Relaxed structures from a DFT study of C on N's site at the top of the slip by 1/2[1-10] on (110) in TiN (Fm-3m)

They can include metastable forms and reference structures, such as a clean host or a free molecule. Learned potentials proposed many of the starting structures, and made any amorphous part.

A guest at one site (CN59Ti60), relaxed in r2SCAN with the slip held:
120
Lattice="5.9855 -4.2324 0 5.9855 4.2324 0 0 -2.1162 22.8036" pbc="T T T"
Ti 4.489 -2.116 0.796
Ti 7.482 -2.117 0.798
N 1.496 0 0.796
N 4.49 0 0.796
N 7.482 0 0.796
N 10.474 0 0.796
Ti 4.489 2.116 0.796
Ti 7.482 2.116 0.797
Ti 5.986 -4.233 2.3
N 2.993 -2.116 2.293
N 5.985 -2.116 2.293
N 8.979 -2.116 2.293
Ti 2.992 0 2.3
Ti 5.986 0 2.3
Ti 8.978 0 2.3
N 5.985 2.116 2.293
Ti 4.49 -2.116 3.778
Ti 7.482 -2.116 3.777
N 1.496 0 3.787
N 4.489 0 3.786
N 7.482 0 3.786
N 10.475 0 3.786
Ti 4.489 2.116 3.778
Ti 7.482 2.116 3.778
Ti 5.985 -4.232 5.276
N 2.992 -2.116 5.283
N 5.985 -2.116 5.283
N 8.979 -2.116 5.283
Ti 2.993 0 5.276
Ti 5.985 0 5.276
Ti 8.978 0 5.276
N 5.987 2.116 5.283
Ti 4.487 -2.116 6.788
Ti 7.482 -2.116 6.782
N 1.496 0 6.774
N 4.489 0 6.774
N 7.482 0 6.774
N 10.474 0 6.774
Ti 4.491 2.116 6.788
Ti 7.482 2.116 6.79
Ti 5.984 -4.234 8.285
N 2.995 -2.116 8.302
N 5.972 -2.116 8.29
N 8.991 -2.116 8.29
Ti 2.994 -0.002 8.285
Ti 5.984 0.002 8.285
Ti 8.98 0.002 8.285
N 5.983 2.116 8.302
Ti 4.492 -2.116 9.705
Ti 7.482 -2.116 9.665
N 1.496 -0.009 9.699
N 4.489 0 9.717
N 7.482 0.009 9.699
N 10.475 0 9.717
Ti 4.487 2.117 9.705
Ti 7.482 2.117 9.7
Ti 4.489 -4.233 11.714
Ti 7.482 -4.221 11.702
N 1.496 -2.116 11.692
N 4.459 -2.116 11.702
C 7.482 -2.116 11.663
N 10.505 -2.116 11.702
Ti 4.489 0 11.714
Ti 7.482 -0.012 11.701
N 5.984 -4.234 13.11
Ti 2.988 -2.117 13.122
Ti 5.995 -2.116 13.102
Ti 8.969 -2.116 13.102
N 2.994 -0.001 13.11
N 5.984 0.002 13.11
N 8.98 0.002 13.11
Ti 5.99 2.116 13.122
Ti 4.489 -4.232 14.621
Ti 7.482 -4.229 14.617
N 1.496 -2.116 14.635
N 4.487 -2.116 14.636
N 7.482 -2.116 14.64
N 10.476 -2.116 14.636
Ti 4.489 0 14.621
Ti 7.482 -0.003 14.618
N 5.986 -4.233 16.123
Ti 2.986 -2.116 16.135
Ti 5.98 -2.116 16.135
Ti 8.984 -2.116 16.135
N 2.992 0 16.123
N 5.986 0 16.123
N 8.978 0 16.123
Ti 5.992 2.117 16.135
Ti 4.489 -4.232 17.628
Ti 7.482 -4.23 17.628
N 1.496 -2.116 17.625
N 4.489 -2.116 17.621
N 7.482 -2.116 17.62
N 10.474 -2.116 17.621
Ti 4.489 0 17.628
Ti 7.482 -0.002 17.628
N 5.986 -4.232 19.115
Ti 2.994 -2.116 19.105
Ti 5.986 -2.116 19.109
Ti 8.978 -2.116 19.109
N 2.992 0 19.115
N 5.986 -0.001 19.115
N 8.978 -0.001 19.115
Ti 5.984 2.116 19.105
Ti 4.489 -4.232 20.611
Ti 7.482 -4.233 20.612
N 1.496 -2.116 20.611
N 4.489 -2.116 20.612
N 7.482 -2.116 20.612
N 10.475 -2.116 20.612
Ti 4.489 0 20.611
Ti 7.482 0 20.612
N 5.986 -4.232 22.106
Ti 2.993 -2.116 22.106
Ti 5.986 -2.116 22.105
Ti 8.978 -2.116 22.105
N 2.992 0 22.106
N 5.986 0 22.106
N 8.978 0 22.106
Ti 5.986 2.116 22.106

A guest at one site (CN59Ti60), relaxed in r2SCAN with the slip held:
120
Lattice="5.9855 -4.2324 0 5.9855 4.2324 0 0 -2.1162 22.8036" pbc="T T T"
Ti 4.489 -2.116 0.796
Ti 7.482 -2.116 0.796
N 1.496 0 0.797
N 4.489 0 0.797
N 7.482 0 0.797
N 10.475 0 0.797
Ti 4.489 2.116 0.798
Ti 7.482 2.116 0.798
Ti 5.985 -4.232 2.302
N 2.993 -2.116 2.294
N 5.985 -2.116 2.294
N 8.978 -2.116 2.294
Ti 2.993 0 2.301
Ti 5.985 0 2.302
Ti 8.978 0 2.301
N 5.985 2.116 2.293
Ti 4.489 -2.116 3.779
Ti 7.482 -2.116 3.779
N 1.497 0 3.787
N 4.489 0 3.787
N 7.482 0 3.787
N 10.474 0 3.787
Ti 4.49 2.116 3.778
Ti 7.481 2.116 3.778
Ti 5.985 -4.233 5.274
N 2.993 -2.116 5.284
N 5.985 -2.116 5.284
N 8.978 -2.116 5.284
Ti 2.993 0 5.275
Ti 5.985 0 5.275
Ti 8.978 0 5.275
N 5.985 2.116 5.285
Ti 4.489 -2.116 6.789
Ti 7.482 -2.116 6.789
N 1.497 0 6.773
N 4.489 0 6.774
N 7.482 0 6.774
N 10.474 0 6.773
Ti 4.489 2.116 6.789
Ti 7.482 2.116 6.789
Ti 5.985 -4.232 8.284
N 2.993 -2.116 8.296
N 5.985 -2.116 8.297
N 8.978 -2.116 8.296
Ti 2.993 0 8.285
Ti 5.985 0 8.283
Ti 8.978 0 8.285
N 5.985 2.116 8.297
Ti 4.488 -2.115 9.694
Ti 7.483 -2.115 9.694
N 1.492 0 9.704
N 4.489 0 9.712
N 7.482 0 9.712
N 10.479 0 9.704
Ti 4.488 2.116 9.694
Ti 7.483 2.116 9.694
Ti 4.459 -4.233 11.705
Ti 7.512 -4.233 11.705
N 1.507 -2.123 11.688
N 4.479 -2.109 11.688
N 7.492 -2.109 11.688
N 10.464 -2.123 11.688
Ti 4.498 0 11.704
Ti 7.473 0 11.704
C 5.985 -4.232 13.084
Ti 2.993 -2.116 13.121
Ti 5.985 -2.143 13.114
Ti 8.978 -2.116 13.121
N 3.004 0 13.112
N 5.985 0 13.108
N 8.967 0 13.112
Ti 5.985 2.143 13.114
Ti 4.504 -4.233 14.615
Ti 7.467 -4.233 14.615
N 1.497 -2.12 14.634
N 4.488 -2.112 14.634
N 7.483 -2.112 14.634
N 10.474 -2.12 14.634
Ti 4.49 0 14.615
Ti 7.481 0 14.615
N 5.985 -4.233 16.13
Ti 2.993 -2.116 16.132
Ti 5.985 -2.111 16.131
Ti 8.978 -2.116 16.132
N 2.999 0 16.128
N 5.985 0 16.124
N 8.972 0 16.128
Ti 5.985 2.112 16.131
Ti 4.487 -4.232 17.628
Ti 7.484 -4.232 17.628
N 1.496 -2.116 17.62
N 4.489 -2.116 17.62
N 7.482 -2.116 17.62
N 10.475 -2.116 17.62
Ti 4.493 0 17.634
Ti 7.478 0 17.634
N 5.985 -4.232 19.115
Ti 2.993 -2.116 19.107
Ti 5.985 -2.117 19.107
Ti 8.978 -2.116 19.107
N 2.992 0 19.115
N 5.985 0 19.118
N 8.979 0 19.115
Ti 5.985 2.117 19.107
Ti 4.489 -4.232 20.613
Ti 7.482 -4.232 20.613
N 1.496 -2.116 20.612
N 4.489 -2.117 20.612
N 7.482 -2.117 20.612
N 10.475 -2.116 20.612
Ti 4.489 0 20.611
Ti 7.482 0 20.611
N 5.985 -4.232 22.106
Ti 2.993 -2.116 22.106
Ti 5.985 -2.116 22.107
Ti 8.978 -2.116 22.106
N 2.993 0 22.106
N 5.985 0 22.106
N 8.978 0 22.106
Ti 5.985 2.116 22.107

A guest at one site (CN59Ti60), relaxed in r2SCAN with the slip held:
120
Lattice="5.9855 -4.2324 0 5.9855 4.2324 0 0 -2.1162 22.8036" pbc="T T T"
Ti 4.489 -2.116 0.798
Ti 7.482 -2.116 0.8
N 1.496 0 0.797
N 4.489 0 0.798
N 7.482 0 0.798
N 10.475 0 0.798
Ti 4.489 2.116 0.798
Ti 7.482 2.116 0.8
Ti 5.986 -4.232 2.302
N 2.993 -2.116 2.294
N 5.986 -2.116 2.294
N 8.978 -2.116 2.294
Ti 2.992 0 2.302
Ti 5.985 0 2.301
Ti 8.978 0 2.301
N 5.986 2.116 2.294
Ti 4.489 -2.116 3.778
Ti 7.482 -2.116 3.78
N 1.496 0 3.787
N 4.489 0 3.788
N 7.482 0 3.787
N 10.474 0 3.788
Ti 4.489 2.116 3.778
Ti 7.482 2.116 3.78
Ti 5.986 -4.233 5.276
N 2.993 -2.116 5.285
N 5.985 -2.116 5.285
N 8.979 -2.116 5.285
Ti 2.993 0 5.276
Ti 5.986 0 5.276
Ti 8.978 0 5.276
N 5.985 2.116 5.285
Ti 4.489 -2.116 6.789
Ti 7.482 -2.116 6.788
N 1.496 0 6.774
N 4.489 0 6.774
N 7.482 0 6.774
N 10.475 0 6.774
Ti 4.489 2.116 6.789
Ti 7.482 2.117 6.79
Ti 5.986 -4.233 8.285
N 2.993 -2.116 8.297
N 5.986 -2.116 8.296
N 8.978 -2.116 8.296
Ti 2.993 0 8.285
Ti 5.986 0.001 8.285
Ti 8.978 0.001 8.285
N 5.986 2.116 8.297
Ti 4.489 -2.116 9.693
Ti 7.482 -2.116 9.691
N 1.496 -0.001 9.71
N 4.489 0 9.71
N 7.482 0 9.71
N 10.474 0 9.71
Ti 4.489 2.117 9.693
Ti 7.482 2.116 9.695
Ti 4.489 -4.233 11.701
Ti 7.482 -4.237 11.704
N 1.496 -2.116 11.693
N 4.473 -2.116 11.685
N 7.482 -2.116 11.677
N 10.49 -2.116 11.685
Ti 4.489 0 11.701
Ti 7.482 0.004 11.704
N 5.983 -4.235 13.101
Ti 2.996 -2.117 13.117
Ti 6.002 -2.116 13.124
Ti 8.962 -2.116 13.124
N 2.995 -0.003 13.101
N 5.983 0.003 13.101
N 8.981 0.003 13.101
Ti 5.982 2.116 13.117
Ti 4.489 -4.233 14.614
Ti 7.482 -4.212 14.617
N 1.496 -2.116 14.631
N 4.481 -2.116 14.631
C 7.482 -2.116 14.628
N 10.483 -2.116 14.631
Ti 4.489 0 14.614
Ti 7.482 -0.021 14.616
N 5.981 -4.237 16.126
Ti 2.989 -2.116 16.132
Ti 5.996 -2.116 16.116
Ti 8.967 -2.116 16.116
N 2.997 -0.004 16.126
N 5.981 0.004 16.126
N 8.983 0.004 16.126
Ti 5.989 2.116 16.132
Ti 4.489 -4.232 17.636
Ti 7.482 -4.239 17.63
N 1.496 -2.116 17.621
N 4.484 -2.116 17.624
N 7.482 -2.116 17.627
N 10.479 -2.116 17.624
Ti 4.489 0 17.636
Ti 7.482 0.007 17.63
N 5.986 -4.232 19.116
Ti 2.986 -2.116 19.111
Ti 5.982 -2.116 19.11
Ti 8.981 -2.116 19.11
N 2.993 0 19.116
N 5.986 0 19.116
N 8.978 0 19.116
Ti 5.992 2.116 19.111
Ti 4.489 -4.232 20.612
Ti 7.482 -4.23 20.61
N 1.496 -2.116 20.617
N 4.489 -2.116 20.613
N 7.482 -2.116 20.613
N 10.475 -2.116 20.613
Ti 4.489 0 20.612
Ti 7.482 -0.002 20.61
N 5.986 -4.232 22.107
Ti 2.994 -2.116 22.107
Ti 5.986 -2.116 22.108
Ti 8.978 -2.116 22.108
N 2.992 0 22.107
N 5.986 0 22.107
N 8.978 0 22.107
Ti 5.984 2.116 22.107

A guest at one site (CN59Ti60), relaxed in r2SCAN with the slip held:
120
Lattice="5.9855 -4.2324 0 5.9855 4.2324 0 0 -2.1162 22.8036" pbc="T T T"
Ti 4.489 -2.116 0.806
Ti 7.482 -2.123 0.799
N 1.496 0 0.799
N 4.483 0 0.802
N 7.482 0 0.806
N 10.48 0 0.802
Ti 4.489 2.116 0.806
Ti 7.482 2.122 0.8
Ti 5.991 -4.232 2.308
N 2.992 -2.116 2.297
N 5.986 -2.116 2.297
N 8.978 -2.116 2.297
Ti 2.987 0 2.308
Ti 5.982 0 2.306
Ti 8.982 0 2.306
N 5.986 2.116 2.297
Ti 4.489 -2.116 3.782
Ti 7.482 -2.114 3.78
N 1.496 0 3.795
N 4.489 0 3.79
N 7.482 0 3.79
N 10.475 0 3.79
Ti 4.489 2.116 3.782
Ti 7.482 2.114 3.779
Ti 5.984 -4.232 5.279
N 2.992 -2.116 5.288
N 5.986 -2.116 5.288
N 8.978 -2.116 5.288
Ti 2.994 0 5.279
Ti 5.986 0 5.281
Ti 8.978 0 5.281
N 5.986 2.116 5.288
Ti 4.489 -2.116 6.793
Ti 7.482 -2.117 6.794
N 1.496 0 6.778
N 4.489 0 6.778
N 7.482 0 6.778
N 10.475 0 6.778
Ti 4.489 2.116 6.793
Ti 7.482 2.117 6.794
Ti 5.985 -4.232 8.289
N 2.993 -2.116 8.3
N 5.986 -2.116 8.3
N 8.978 -2.116 8.3
Ti 2.993 0 8.289
Ti 5.985 0 8.287
Ti 8.978 0 8.287
N 5.986 2.116 8.3
Ti 4.489 -2.116 9.697
Ti 7.482 -2.116 9.698
N 1.496 -0.001 9.713
N 4.49 0 9.713
N 7.482 0 9.713
N 10.474 0 9.713
Ti 4.489 2.117 9.697
Ti 7.482 2.116 9.698
Ti 4.489 -4.233 11.707
Ti 7.482 -4.233 11.707
N 1.496 -2.116 11.691
N 4.488 -2.116 11.691
N 7.482 -2.116 11.691
N 10.476 -2.116 11.691
Ti 4.489 0 11.707
Ti 7.482 0 11.707
N 5.986 -4.232 13.104
Ti 2.993 -2.117 13.118
Ti 5.985 -2.116 13.113
Ti 8.979 -2.116 13.113
N 2.993 0.001 13.104
N 5.986 0 13.104
N 8.978 0 13.104
Ti 5.985 2.116 13.118
Ti 4.489 -4.232 14.612
Ti 7.482 -4.228 14.615
N 1.496 -2.116 14.623
N 4.49 -2.116 14.627
N 7.482 -2.116 14.627
N 10.474 -2.116 14.627
Ti 4.489 0 14.612
Ti 7.482 -0.004 14.615
N 5.986 -4.232 16.117
Ti 2.984 -2.116 16.121
Ti 5.981 -2.116 16.124
Ti 8.983 -2.116 16.124
N 2.992 0 16.117
N 5.986 0 16.117
N 8.978 0 16.117
Ti 5.994 2.116 16.121
Ti 4.489 -4.232 17.618
Ti 7.482 -4.24 17.623
N 1.496 -2.116 17.615
N 4.484 -2.116 17.612
N 7.482 -2.116 17.608
N 10.48 -2.116 17.612
Ti 4.489 0 17.618
Ti 7.482 0.008 17.624
N 5.981 -4.237 19.107
Ti 2.989 -2.116 19.101
Ti 5.998 -2.116 19.118
Ti 8.966 -2.116 19.118
N 2.997 -0.004 19.107
N 5.981 0.004 19.107
N 8.982 0.004 19.107
Ti 5.989 2.116 19.101
Ti 4.489 -4.232 20.609
Ti 7.482 -4.208 20.609
N 1.496 -2.116 20.611
N 4.481 -2.116 20.61
C 7.482 -2.116 20.61
N 10.483 -2.116 20.61
Ti 4.489 0 20.609
Ti 7.482 -0.025 20.608
N 5.981 -4.237 22.109
Ti 2.99 -2.116 22.106
Ti 5.998 -2.116 22.094
Ti 8.966 -2.116 22.094
N 2.997 -0.004 22.109
N 5.982 0.004 22.109
N 8.982 0.004 22.109
Ti 5.988 2.116 22.106

A guest at one site (CN59Ti60), relaxed in r2SCAN with the slip held:
120
Lattice="5.9855 -4.2324 0 5.9855 4.2324 0 0 -2.1162 22.8036" pbc="T T T"
Ti 4.501 -2.116 0.785
Ti 7.47 -2.116 0.785
N 1.501 -0.005 0.801
N 4.485 0.005 0.801
N 7.486 0.005 0.801
N 10.47 -0.005 0.801
Ti 4.493 2.116 0.8
Ti 7.478 2.116 0.8
Ti 5.985 -4.239 2.304
N 2.988 -2.116 2.3
N 5.985 -2.116 2.305
N 8.983 -2.116 2.3
Ti 2.993 0 2.31
Ti 5.985 0.006 2.305
Ti 8.978 0 2.31
N 5.985 2.116 2.297
Ti 4.484 -2.116 3.786
Ti 7.487 -2.116 3.786
N 1.496 0 3.791
N 4.489 0 3.791
N 7.482 0 3.791
N 10.475 0 3.791
Ti 4.497 2.116 3.786
Ti 7.474 2.116 3.786
Ti 5.985 -4.23 5.278
N 2.992 -2.116 5.289
N 5.985 -2.116 5.289
N 8.979 -2.116 5.289
Ti 2.993 0 5.28
Ti 5.985 -0.002 5.278
Ti 8.978 0 5.28
N 5.985 2.116 5.294
Ti 4.489 -2.116 6.795
Ti 7.482 -2.116 6.795
N 1.496 0 6.779
N 4.49 -0.001 6.779
N 7.481 -0.001 6.779
N 10.475 0 6.779
Ti 4.488 2.116 6.793
Ti 7.483 2.116 6.793
Ti 5.985 -4.232 8.29
N 2.993 -2.116 8.301
N 5.985 -2.116 8.303
N 8.978 -2.116 8.301
Ti 2.993 0 8.29
Ti 5.985 0 8.291
Ti 8.978 0 8.29
N 5.985 2.116 8.301
Ti 4.488 -2.116 9.697
Ti 7.483 -2.116 9.697
N 1.496 -0.001 9.714
N 4.489 0 9.714
N 7.482 0 9.714
N 10.475 -0.001 9.714
Ti 4.489 2.117 9.698
Ti 7.482 2.117 9.698
Ti 4.488 -4.232 11.709
Ti 7.483 -4.232 11.709
N 1.496 -2.116 11.692
N 4.49 -2.116 11.692
N 7.481 -2.116 11.692
N 10.475 -2.116 11.692
Ti 4.489 -0.001 11.708
Ti 7.482 -0.001 11.708
N 5.985 -4.232 13.103
Ti 2.993 -2.116 13.116
Ti 5.985 -2.117 13.115
Ti 8.978 -2.116 13.116
N 2.993 0 13.105
N 5.985 0 13.105
N 8.978 0 13.105
Ti 5.985 2.116 13.115
Ti 4.489 -4.233 14.611
Ti 7.482 -4.233 14.611
N 1.496 -2.116 14.627
N 4.49 -2.117 14.627
N 7.481 -2.117 14.627
N 10.475 -2.116 14.627
Ti 4.488 0 14.613
Ti 7.483 0 14.613
N 5.985 -4.233 16.117
Ti 2.992 -2.116 16.126
Ti 5.985 -2.118 16.128
Ti 8.978 -2.116 16.126
N 2.993 0 16.117
N 5.985 0 16.112
N 8.978 0 16.117
Ti 5.985 2.118 16.128
Ti 4.484 -4.232 17.62
Ti 7.487 -4.232 17.62
N 1.496 -2.116 17.615
N 4.489 -2.116 17.615
N 7.482 -2.116 17.615
N 10.475 -2.116 17.615
Ti 4.497 0 17.62
Ti 7.474 0 17.62
N 5.985 -4.232 19.101
Ti 2.993 -2.116 19.096
Ti 5.985 -2.11 19.102
Ti 8.978 -2.116 19.096
N 2.998 0 19.106
N 5.985 0 19.109
N 8.973 0 19.106
Ti 5.985 2.11 19.101
Ti 4.501 -4.232 20.621
Ti 7.47 -4.232 20.621
N 1.501 -2.121 20.605
N 4.485 -2.111 20.605
N 7.486 -2.111 20.605
N 10.47 -2.121 20.605
Ti 4.493 0 20.606
Ti 7.478 0 20.606
C 5.985 -4.232 22.105
Ti 2.993 -2.116 22.105
Ti 5.985 -2.143 22.105
Ti 8.978 -2.116 22.105
N 3.001 0 22.105
N 5.985 0 22.105
N 8.97 0 22.105
Ti 5.985 2.143 22.105
